Relaxed crystal structures

Zr6NiSn2 (P-62m), relaxed in r2SCAN:
{"group": "P-62m", "cell": {"a": 7.929, "c": 3.558}, "sites": [["Zr", "3f", 0.3984, 0, 0], ["Ni", "1a", 0, 0, 0], ["Sn", "2d", "1/3", "2/3", 0.5], ["Zr", "3g", 0.7573, 0, 0.5]]}

Pd3Pt3Sn2Ge (P-62m), relaxed in r2SCAN:
{"group": "P-62m", "cell": {"a": 6.919, "c": 3.624}, "sites": [["Pd", "3f", 0.389, 0, 0], ["Ge", "1a", 0, 0, 0], ["Sn", "2d", "1/3", "2/3", 0.5], ["Pt", "3g", 0.7473, 0, 0.5]]}

Rh3Pd3Sn2Ge (P-62m), relaxed in r2SCAN:
{"group": "P-62m", "cell": {"a": 6.842, "c": 3.573}, "sites": [["Pd", "3f", 0.3902, 0, 0], ["Ge", "1a", 0, 0, 0], ["Sn", "2d", "1/3", "2/3", 0.5], ["Rh", "3g", 0.7517, 0, 0.5]]}
